Relaxed structures from a DFT study of interstitial Na at the coherent twin boundary on (111) in BN (F-43m)

They can include metastable forms and reference structures, such as a clean host or a free molecule. Learned potentials proposed many of the starting structures, and made any amorphous part.

A guest at one site (B192N192Na, charge +1), relaxed in r2SCAN:
385
Lattice="7.6573 -4.4209 0 0 8.8419 0 0 0 33.382" pbc="T T T"
N 6.376 -2.209 1.525
N 2.553 -0.016 1.498
N 5.107 -0.002 1.525
N 7.653 0.003 1.525
N 1.263 2.218 1.498
N 3.842 2.218 1.498
N 6.386 2.212 1.525
N 2.553 4.423 1.525
N 5.11 4.424 1.525
N 7.655 4.419 1.525
N 1.276 6.625 1.525
N 3.829 6.625 1.525
B 5.105 -2.948 2.043
B 7.646 -2.944 2.021
B 3.832 -0.75 2.021
B 6.383 -0.738 2.044
B 2.553 1.473 1.954
B 5.117 1.477 2.021
B 1.267 3.692 2.021
B 3.838 3.692 2.021
B 6.38 3.683 2.044
B 0 5.894 2.043
B 2.553 5.896 2.044
B 1.274 8.092 2.021
N 2.553 1.473 3.434
N 7.627 -2.951 3.607
N 5.105 -2.948 3.627
N 3.847 -0.762 3.607
N 6.39 -0.742 3.629
N 5.135 1.47 3.607
N 1.264 3.711 3.607
N 3.841 3.711 3.607
N 6.372 3.678 3.629
N 0 5.894 3.627
N 2.553 5.904 3.629
N 1.259 8.08 3.607
B 1.157 0.667 4.04
B 3.948 0.667 4.04
B 2.553 3.085 4.04
B 2.553 -1.475 4.151
B 5.124 -1.491 4.155
B 6.405 0.728 4.155
B 0 2.947 4.151
B 5.105 2.947 4.151
B 7.639 2.93 4.155
B 6.357 5.149 4.155
B 1.272 5.182 4.155
B 3.834 5.182 4.155
Na 2.553 1.473 5.177
N 5.121 -1.491 5.731
N 7.637 -1.463 5.734
N 6.404 0.731 5.731
N 7.641 2.93 5.731
N 5.125 2.958 5.734
N 1.27 5.18 5.731
N 3.836 5.18 5.731
N 6.358 5.152 5.731
N 2.553 7.344 5.734
N 1.138 0.656 5.796
N 3.968 0.656 5.796
N 2.553 3.107 5.796
B 3.846 -2.215 6.262
B 6.369 -2.224 6.262
B 5.172 -0.039 6.288
B 6.394 2.197 6.262
B 0.005 4.438 6.262
B 5.1 4.438 6.262
B 7.591 4.382 6.288
B 2.553 4.497 6.288
B 1.259 6.627 6.262
B 2.553 -0.127 6.355
B 1.167 2.273 6.355
B 3.938 2.273 6.355
N 3.833 -2.208 7.826
N 6.381 -2.216 7.826
N 5.127 -0.013 7.844
N 6.381 2.205 7.826
N 0.005 4.423 7.826
N 2.553 4.446 7.844
N 5.101 4.423 7.826
N 7.635 4.408 7.844
N 1.272 6.633 7.826
N 2.553 -0.018 7.853
N 1.261 2.219 7.853
N 3.844 2.219 7.853
B 7.64 -2.958 8.376
B 5.105 -2.948 8.362
B 3.846 -0.748 8.376
B 6.391 -0.743 8.37
B 2.553 1.473 8.365
B 5.123 1.463 8.376
B 1.276 3.704 8.376
B 3.829 3.704 8.376
B 6.372 3.678 8.37
B 0 5.894 8.362
B 2.553 5.905 8.37
B 1.259 8.094 8.376
N 7.654 -2.951 9.932
N 5.105 -2.948 9.927
N 3.834 -0.739 9.932
N 6.387 -0.741 9.931
N 2.553 1.473 9.923
N 5.109 1.47 9.932
N 1.277 3.689 9.932
N 3.828 3.689 9.932
N 6.375 3.68 9.931
N 0 5.894 9.927
N 2.553 5.901 9.931
N 1.272 8.103 9.932
B 3.83 -2.211 10.462
B 6.381 -2.212 10.462
B 2.553 -0.003 10.458
B 5.11 -0.003 10.462
B 1.275 2.211 10.458
B 3.831 2.211 10.458
B 6.382 2.209 10.462
B 0.001 4.422 10.462
B 2.553 4.426 10.462
B 5.104 4.422 10.462
B 7.653 4.418 10.462
B 1.275 6.631 10.462
N 3.83 -2.211 12.009
N 6.381 -2.212 12.009
N 2.553 0 12.006
N 5.106 -0.001 12.009
N 1.277 2.21 12.006
N 3.829 2.21 12.006
N 6.382 2.209 12.009
N 0.001 4.421 12.009
N 2.553 4.422 12.009
N 5.105 4.421 12.009
N 7.656 4.42 12.009
N 1.276 6.631 12.009
B 6.381 -3.685 12.536
B 2.553 -1.475 12.534
B 5.105 -1.475 12.536
B 1.276 0.736 12.533
B 3.829 0.736 12.533
B 6.382 0.736 12.536
B 0 2.947 12.534
B 2.553 2.947 12.533
B 5.105 2.947 12.534
B 1.276 5.158 12.536
B 3.829 5.158 12.536
B 0 7.367 12.536
N 6.381 -3.685 14.086
N 2.553 -1.474 14.085
N 5.105 -1.474 14.086
N 1.277 0.736 14.084
N 3.829 0.736 14.084
N 6.381 0.736 14.086
N 0.001 2.947 14.085
N 2.553 2.947 14.084
N 5.105 2.947 14.085
N 1.276 5.157 14.086
N 3.829 5.157 14.086
N 0 7.368 14.086
B 5.105 -2.948 14.611
B 1.276 -0.737 14.61
B 3.829 -0.737 14.61
B 6.381 -0.738 14.61
B 0 1.473 14.61
B 2.553 1.473 14.609
B 5.105 1.473 14.61
B 1.277 3.683 14.61
B 3.829 3.683 14.61
B 6.381 3.683 14.61
B 0 5.894 14.611
B 2.553 5.894 14.61
N 5.105 -2.948 16.163
N 1.276 -0.737 16.163
N 3.829 -0.737 16.163
N 6.381 -0.738 16.163
N 0 1.473 16.163
N 2.553 1.473 16.162
N 5.105 1.473 16.163
N 1.277 3.683 16.163
N 3.829 3.683 16.163
N 6.381 3.683 16.163
N 0 5.894 16.163
N 2.553 5.894 16.163
B 3.829 -2.211 16.686
B 6.381 -2.211 16.686
B 0 -0.001 16.686
B 2.553 -0.001 16.685
B 5.105 -0.001 16.686
B 1.277 2.21 16.685
B 3.829 2.21 16.685
B 6.381 2.21 16.686
B 0 4.42 16.686
B 2.553 4.42 16.686
B 5.105 4.42 16.686
B 1.276 6.631 16.686
N 3.829 -2.211 18.241
N 6.381 -2.211 18.241
N 0 -0.001 18.241
N 2.553 -0.001 18.24
N 5.105 -0.001 18.241
N 1.277 2.21 18.24
N 3.829 2.21 18.24
N 6.381 2.21 18.241
N 0 4.42 18.241
N 2.553 4.42 18.241
N 5.105 4.42 18.241
N 1.276 6.631 18.241
B 6.381 -3.685 18.762
B 2.553 -1.474 18.762
B 5.105 -1.474 18.762
B 1.276 0.736 18.762
B 3.829 0.736 18.762
B 6.381 0.736 18.762
B 0 2.947 18.762
B 2.553 2.947 18.762
B 5.105 2.947 18.762
B 1.276 5.157 18.762
B 3.829 5.157 18.762
B 0 7.368 18.762
N 6.381 -3.685 20.319
N 2.553 -1.474 20.319
N 5.105 -1.474 20.319
N 1.276 0.736 20.319
N 3.829 0.736 20.319
N 6.381 0.736 20.319
N 0 2.947 20.319
N 2.553 2.947 20.319
N 5.105 2.947 20.319
N 1.276 5.157 20.319
N 3.829 5.157 20.319
N 0 7.368 20.319
B 5.105 -2.948 20.838
B 1.276 -0.737 20.838
B 3.829 -0.737 20.838
B 6.381 -0.737 20.838
B 0 1.473 20.838
B 2.553 1.473 20.838
B 5.105 1.473 20.838
B 1.276 3.684 20.838
B 3.829 3.684 20.838
B 6.381 3.684 20.838
B 0 5.894 20.838
B 2.553 5.894 20.838
N 5.105 -2.948 22.397
N 1.276 -0.737 22.397
N 3.829 -0.737 22.397
N 6.381 -0.737 22.397
N 0 1.473 22.397
N 2.553 1.473 22.397
N 5.105 1.473 22.397
N 1.276 3.684 22.397
N 3.829 3.684 22.397
N 6.381 3.684 22.397
N 0 5.894 22.397
N 2.553 5.894 22.397
B 3.829 -2.211 22.915
B 6.381 -2.211 22.915
B 0 -0.001 22.915
B 2.553 -0.001 22.915
B 5.105 -0.001 22.915
B 1.276 2.21 22.915
B 3.829 2.21 22.915
B 6.381 2.21 22.915
B 0 4.42 22.915
B 2.553 4.42 22.915
B 5.105 4.42 22.915
B 1.276 6.631 22.915
N 3.829 -2.211 24.476
N 6.381 -2.211 24.476
N 0 -0.001 24.476
N 2.553 -0.001 24.476
N 5.105 -0.001 24.476
N 1.276 2.21 24.476
N 3.829 2.21 24.476
N 6.381 2.21 24.476
N 0 4.42 24.476
N 2.553 4.42 24.476
N 5.105 4.42 24.476
N 1.276 6.631 24.476
B 6.381 -3.685 24.996
B 2.553 -1.474 24.996
B 5.105 -1.474 24.996
B 1.276 0.736 24.996
B 3.829 0.736 24.996
B 6.381 0.736 24.996
B 0 2.947 24.996
B 2.553 2.947 24.996
B 5.105 2.947 24.996
B 1.276 5.157 24.996
B 3.829 5.157 24.996
B 0 7.368 24.996
N 6.381 -3.685 26.573
N 2.553 -1.474 26.573
N 5.105 -1.474 26.573
N 1.277 0.736 26.573
N 3.829 0.736 26.573
N 6.381 0.736 26.573
N 0 2.947 26.573
N 2.553 2.947 26.573
N 5.105 2.947 26.573
N 1.276 5.157 26.573
N 3.829 5.157 26.573
N 0 7.368 26.573
B 3.829 -2.211 27.09
B 6.381 -2.211 27.09
B 0 0 27.09
B 2.553 -0.001 27.09
B 5.105 0 27.09
B 1.276 2.21 27.09
B 3.829 2.21 27.09
B 6.381 2.21 27.09
B 0 4.42 27.09
B 2.553 4.42 27.09
B 5.105 4.42 27.09
B 1.276 6.631 27.09
N 3.829 -2.211 28.655
N 6.381 -2.211 28.655
N 0.001 0 28.655
N 2.553 -0.001 28.655
N 5.105 0 28.655
N 1.276 2.21 28.655
N 3.829 2.21 28.655
N 6.382 2.21 28.655
N 0 4.421 28.655
N 2.553 4.42 28.655
N 5.105 4.421 28.655
N 1.276 6.631 28.655
B 5.105 -2.948 29.168
B 1.277 -0.738 29.167
B 3.829 -0.738 29.167
B 6.38 -0.737 29.167
B 0 1.473 29.167
B 2.553 1.473 29.168
B 5.105 1.473 29.167
B 1.276 3.684 29.167
B 3.829 3.684 29.167
B 6.382 3.684 29.167
B 0 5.894 29.168
B 2.553 5.893 29.167
N 5.105 -2.948 30.737
N 3.829 -0.738 30.736
N 6.38 -0.736 30.736
N 0 1.474 30.736
N 2.553 1.473 30.736
N 5.106 1.474 30.736
N 1.276 3.684 30.736
N 3.83 3.684 30.736
N 6.383 3.685 30.736
N 0 5.894 30.737
N 2.553 5.892 30.736
N 1.277 8.104 30.736
B 6.382 -3.684 31.247
B 5.104 -1.474 31.247
B 7.655 -1.473 31.245
B 1.276 0.736 31.246
B 3.83 0.736 31.246
B 6.381 0.737 31.247
B 2.553 2.948 31.246
B 5.108 2.948 31.245
B 1.276 5.156 31.247
B 3.829 5.156 31.247
B 0.001 7.368 31.247
B 2.553 7.364 31.245
N 6.382 -3.683 32.82
N 5.103 -1.474 32.82
N 7.652 -1.471 32.814
N 1.275 0.735 32.816
N 3.831 0.735 32.816
N 6.381 0.738 32.82
N 2.553 2.949 32.816
N 5.111 2.95 32.814
N 1.275 5.156 32.82
N 3.83 5.156 32.82
N 0.002 7.367 32.82
N 2.553 7.361 32.814
B 6.378 -2.209 33.329
B 2.553 -0.01 33.318
B 5.106 -0.001 33.329
B 7.654 0.001 33.329
B 1.268 2.215 33.318
B 3.837 2.215 33.318
B 6.385 2.212 33.329
B 2.553 4.421 33.329
B 5.109 4.422 33.329
B 1.277 6.627 33.329
B 3.829 6.627 33.329
B 0 8.841 33.329

A guest at one site (B192N192Na, charge +1), relaxed in r2SCAN:
385
Lattice="7.6573 -4.4209 0 0 8.8419 0 0 0 33.382" pbc="T T T"
N 3.828 -2.211 1.529
N 6.38 -2.211 1.529
N 0 0 1.529
N 2.552 0 1.529
N 5.104 0 1.529
N 1.276 2.21 1.529
N 3.828 2.21 1.529
N 6.381 2.21 1.529
N -0.001 4.42 1.529
N 2.552 4.42 1.529
N 5.105 4.421 1.529
N 1.276 6.631 1.529
B 5.104 -2.947 2.04
B 1.276 -0.737 2.04
B 3.827 -0.737 2.039
B 6.38 -0.737 2.04
B 0 1.473 2.04
B 2.552 1.473 2.04
B 5.105 1.474 2.04
B 1.276 3.683 2.039
B 3.829 3.684 2.04
B 6.381 3.684 2.039
B 0 5.893 2.04
B 2.552 5.893 2.04
N 5.103 -2.946 3.613
N 7.656 -2.947 3.614
N 3.826 -0.736 3.611
N 6.379 -0.736 3.613
N 2.552 1.474 3.614
N 5.106 1.475 3.613
N 1.276 3.682 3.611
N 3.83 3.685 3.613
N 6.382 3.685 3.611
N 0 5.892 3.613
N 2.552 5.892 3.613
N 1.276 8.104 3.614
B 6.378 -3.683 4.12
B 5.099 -1.471 4.12
B 7.654 -1.473 4.12
B 1.276 0.736 4.125
B 3.83 0.738 4.12
B 6.381 0.736 4.125
B 2.554 2.948 4.12
B 5.109 2.95 4.12
B 1.276 5.152 4.12
B 3.828 5.157 4.125
B 0 7.365 4.12
B 2.552 7.365 4.12
N 6.375 -3.68 5.695
N 5.095 -1.469 5.694
N 7.65 -1.472 5.695
N 1.276 0.736 5.704
N 3.834 0.741 5.695
N 6.381 0.736 5.703
N 2.559 2.949 5.695
N 5.114 2.952 5.694
N 1.276 5.146 5.694
N 3.828 5.157 5.703
N 0.001 7.361 5.695
N 2.551 7.361 5.695
B 6.362 -2.2 6.188
B 2.562 -0.006 6.198
B 5.105 0.004 6.215
B 7.653 -0.002 6.215
B 1.276 2.221 6.198
B 3.847 2.221 6.188
B 6.384 2.207 6.215
B 2.556 4.419 6.215
B 5.104 4.425 6.215
B 7.647 4.415 6.198
B 1.276 6.609 6.188
B 3.825 6.628 6.215
N 6.323 -2.177 7.766
N 2.592 -0.024 7.76
N 5.105 0.009 7.797
N 7.649 -0.004 7.797
N 3.886 2.244 7.766
N 6.388 2.205 7.797
N 1.276 2.256 7.76
N 2.56 4.417 7.797
N 5.104 4.429 7.797
N 7.617 4.397 7.76
N 1.276 6.564 7.766
N 3.821 6.626 7.797
B 7.507 -2.861 8.243
B 2.701 1.56 8.244
B 1.276 7.932 8.244
B 3.844 -0.746 8.319
B 6.365 -0.714 8.327
B 7.645 1.448 8.327
B 5.132 1.475 8.327
B 1.276 3.702 8.319
B 3.844 3.707 8.327
B 6.365 3.675 8.319
B 2.564 5.869 8.327
B 5.077 5.896 8.327
Na 1.276 0.736 9.051
N 3.841 -0.744 9.911
N 6.369 -0.726 9.909
N 5.12 1.478 9.909
N 7.654 1.458 9.909
N 1.276 3.698 9.911
N 3.84 3.694 9.909
N 6.368 3.676 9.911
N 2.555 5.878 9.909
N 5.089 5.899 9.909
N 7.559 -2.891 9.954
N 2.649 1.529 9.954
N 1.276 7.992 9.954
B 5.111 0.008 10.443
B 7.647 0.001 10.443
B 6.384 2.2 10.443
B 2.562 4.422 10.443
B 5.098 4.429 10.443
B 3.824 6.621 10.443
B 6.336 -2.185 10.466
B 2.619 -0.039 10.498
B 3.873 2.236 10.466
B 1.276 2.288 10.498
B 7.589 4.382 10.498
B 1.276 6.579 10.466
N 6.365 -2.202 12.016
N 2.56 -0.005 12.014
N 5.104 0.003 12.001
N 7.654 -0.003 12.001
N 1.276 2.22 12.014
N 3.844 2.219 12.016
N 6.384 2.209 12.001
N 2.555 4.418 12.001
N 5.105 4.424 12.001
N 7.649 4.416 12.014
N 1.276 6.612 12.016
N 3.825 6.629 12.001
B 5.097 -1.47 12.539
B 7.646 -1.467 12.541
B 1.276 0.736 12.533
B 3.84 0.742 12.541
B 6.381 0.736 12.532
B 7.656 2.934 12.541
B 2.563 2.954 12.541
B 5.112 2.951 12.539
B 1.276 5.149 12.539
B 3.828 5.157 12.532
B 6.369 5.163 12.541
B 2.553 7.355 12.541
N 6.378 -3.683 14.087
N 5.1 -1.471 14.088
N 7.654 -1.473 14.087
N 1.276 0.736 14.081
N 3.83 0.738 14.087
N 6.381 0.736 14.084
N 2.554 2.948 14.087
N 5.109 2.95 14.088
N 1.276 5.152 14.088
N 3.828 5.157 14.084
N 0 7.365 14.087
N 2.552 7.365 14.087
B 5.102 -2.946 14.615
B 7.655 -2.947 14.613
B 3.828 -0.737 14.616
B 6.378 -0.736 14.615
B 2.554 1.474 14.613
B 5.107 1.475 14.615
B 1.276 3.683 14.616
B 3.831 3.685 14.615
B 6.381 3.684 14.616
B 0 5.891 14.615
B 2.552 5.891 14.615
B 1.276 8.103 14.613
N 5.104 -2.947 16.165
N 1.276 -0.737 16.164
N 3.827 -0.737 16.166
N 6.38 -0.737 16.165
N 0 1.473 16.164
N 2.552 1.473 16.164
N 5.105 1.474 16.165
N 1.276 3.683 16.166
N 3.829 3.684 16.165
N 6.382 3.684 16.166
N 0 5.893 16.165
N 2.552 5.893 16.165
B 3.828 -2.211 16.692
B 6.38 -2.211 16.691
B 0 0 16.691
B 2.552 0 16.691
B 5.104 0 16.692
B 1.276 2.21 16.691
B 3.829 2.21 16.691
B 6.381 2.21 16.692
B -0.001 4.42 16.692
B 2.552 4.42 16.692
B 5.105 4.421 16.692
B 1.276 6.631 16.691
N 3.828 -2.211 18.244
N 6.381 -2.211 18.243
N 0 0 18.244
N 2.552 0 18.244
N 5.104 0 18.244
N 1.276 2.21 18.244
N 3.828 2.21 18.243
N 6.381 2.21 18.244
N 0 4.42 18.244
N 2.552 4.42 18.244
N 5.105 4.421 18.244
N 1.276 6.631 18.243
B 6.381 -3.684 18.769
B 2.552 -1.474 18.769
B 5.104 -1.474 18.769
B 1.276 0.736 18.769
B 3.828 0.736 18.769
B 6.381 0.736 18.769
B 0 2.947 18.769
B 2.552 2.947 18.769
B 5.104 2.947 18.769
B 1.276 5.157 18.769
B 3.828 5.157 18.769
B 0 7.368 18.769
N 6.381 -3.684 20.323
N 2.552 -1.474 20.323
N 5.104 -1.474 20.323
N 1.276 0.736 20.323
N 3.828 0.736 20.323
N 6.381 0.736 20.323
N 0 2.947 20.323
N 2.552 2.947 20.323
N 5.104 2.947 20.323
N 1.276 5.157 20.323
N 3.828 5.157 20.323
N 0 7.368 20.323
B 5.104 -2.948 20.846
B 1.276 -0.737 20.846
B 3.828 -0.737 20.846
B 6.381 -0.737 20.846
B 0 1.473 20.846
B 2.552 1.473 20.846
B 5.104 1.473 20.846
B 1.276 3.684 20.846
B 3.828 3.684 20.846
B 6.381 3.684 20.846
B 0 5.894 20.846
B 2.552 5.894 20.846
N 5.104 -2.948 22.403
N 1.276 -0.737 22.403
N 3.828 -0.737 22.403
N 6.381 -0.737 22.403
N 0 1.473 22.403
N 2.552 1.473 22.403
N 5.104 1.473 22.403
N 1.276 3.684 22.403
N 3.828 3.684 22.403
N 6.381 3.684 22.403
N 0 5.894 22.403
N 2.552 5.894 22.403
B 3.828 -2.211 22.924
B 6.381 -2.211 22.924
B 0 0 22.924
B 2.552 0 22.924
B 5.104 0 22.924
B 1.276 2.21 22.924
B 3.828 2.21 22.924
B 6.381 2.21 22.924
B 0 4.421 22.924
B 2.552 4.421 22.924
B 5.104 4.421 22.924
B 1.276 6.631 22.924
N 3.828 -2.211 24.483
N 6.381 -2.211 24.483
N 0 0 24.483
N 2.552 0 24.483
N 5.104 0 24.483
N 1.276 2.21 24.483
N 3.828 2.21 24.483
N 6.381 2.21 24.483
N 0 4.421 24.483
N 2.552 4.421 24.483
N 5.104 4.421 24.483
N 1.276 6.631 24.483
B 6.381 -3.685 25.007
B 2.552 -1.474 25.007
B 5.104 -1.474 25.007
B 1.276 0.736 25.007
B 3.828 0.736 25.007
B 6.381 0.736 25.007
B 0 2.947 25.007
B 2.552 2.947 25.007
B 5.104 2.947 25.007
B 1.276 5.157 25.007
B 3.828 5.157 25.007
B 0 7.368 25.007
N 6.381 -3.684 26.58
N 2.552 -1.474 26.58
N 5.104 -1.474 26.58
N 1.276 0.736 26.58
N 3.828 0.736 26.58
N 6.381 0.736 26.58
N 0 2.947 26.58
N 2.552 2.947 26.58
N 5.104 2.947 26.58
N 1.276 5.157 26.58
N 3.828 5.157 26.58
N 0 7.368 26.58
B 3.828 -2.211 27.101
B 6.381 -2.211 27.101
B 0 0 27.101
B 2.552 0 27.101
B 5.104 0 27.101
B 1.276 2.21 27.101
B 3.828 2.21 27.101
B 6.381 2.21 27.101
B 0 4.421 27.101
B 2.552 4.421 27.101
B 5.104 4.421 27.101
B 1.276 6.631 27.101
N 3.828 -2.211 28.663
N 6.381 -2.211 28.663
N 0 0 28.663
N 2.552 0 28.663
N 5.104 0 28.663
N 1.276 2.21 28.663
N 3.828 2.21 28.663
N 6.381 2.21 28.663
N 0 4.421 28.663
N 2.552 4.421 28.663
N 5.104 4.421 28.663
N 1.276 6.631 28.663
B 5.104 -2.948 29.18
B 1.276 -0.737 29.18
B 3.828 -0.737 29.18
B 6.381 -0.737 29.18
B 0 1.473 29.18
B 2.552 1.473 29.18
B 5.104 1.473 29.18
B 1.276 3.684 29.18
B 3.828 3.684 29.18
B 6.381 3.684 29.18
B 0 5.894 29.18
B 2.552 5.894 29.18
N 5.104 -2.948 30.745
N 1.276 -0.737 30.745
N 3.828 -0.737 30.745
N 6.381 -0.737 30.745
N 0 1.473 30.745
N 2.552 1.473 30.745
N 5.104 1.473 30.745
N 1.276 3.684 30.745
N 3.828 3.684 30.745
N 6.381 3.684 30.745
N 0 5.894 30.745
N 2.552 5.894 30.745
B 6.381 -3.684 31.26
B 2.552 -1.474 31.26
B 5.104 -1.474 31.26
B 1.276 0.736 31.259
B 3.828 0.736 31.26
B 6.381 0.736 31.26
B 0 2.947 31.26
B 2.552 2.947 31.26
B 5.104 2.947 31.26
B 1.276 5.157 31.26
B 3.828 5.157 31.26
B 0 7.368 31.26
N 6.381 -3.684 32.828
N 2.552 -1.474 32.828
N 5.104 -1.474 32.828
N 1.276 0.736 32.827
N 3.828 0.737 32.828
N 6.381 0.736 32.828
N 0 2.947 32.828
N 2.552 2.947 32.828
N 5.104 2.947 32.828
N 1.276 5.157 32.828
N 3.828 5.157 32.828
N 0 7.368 32.828
B 3.828 -2.211 33.34
B 6.381 -2.211 33.341
B 0 0 33.34
B 2.552 0 33.34
B 5.104 0 33.34
B 1.276 2.21 33.34
B 3.828 2.21 33.341
B 6.381 2.21 33.34
B -0.001 4.42 33.34
B 2.552 4.42 33.34
B 5.105 4.421 33.34
B 1.276 6.631 33.341
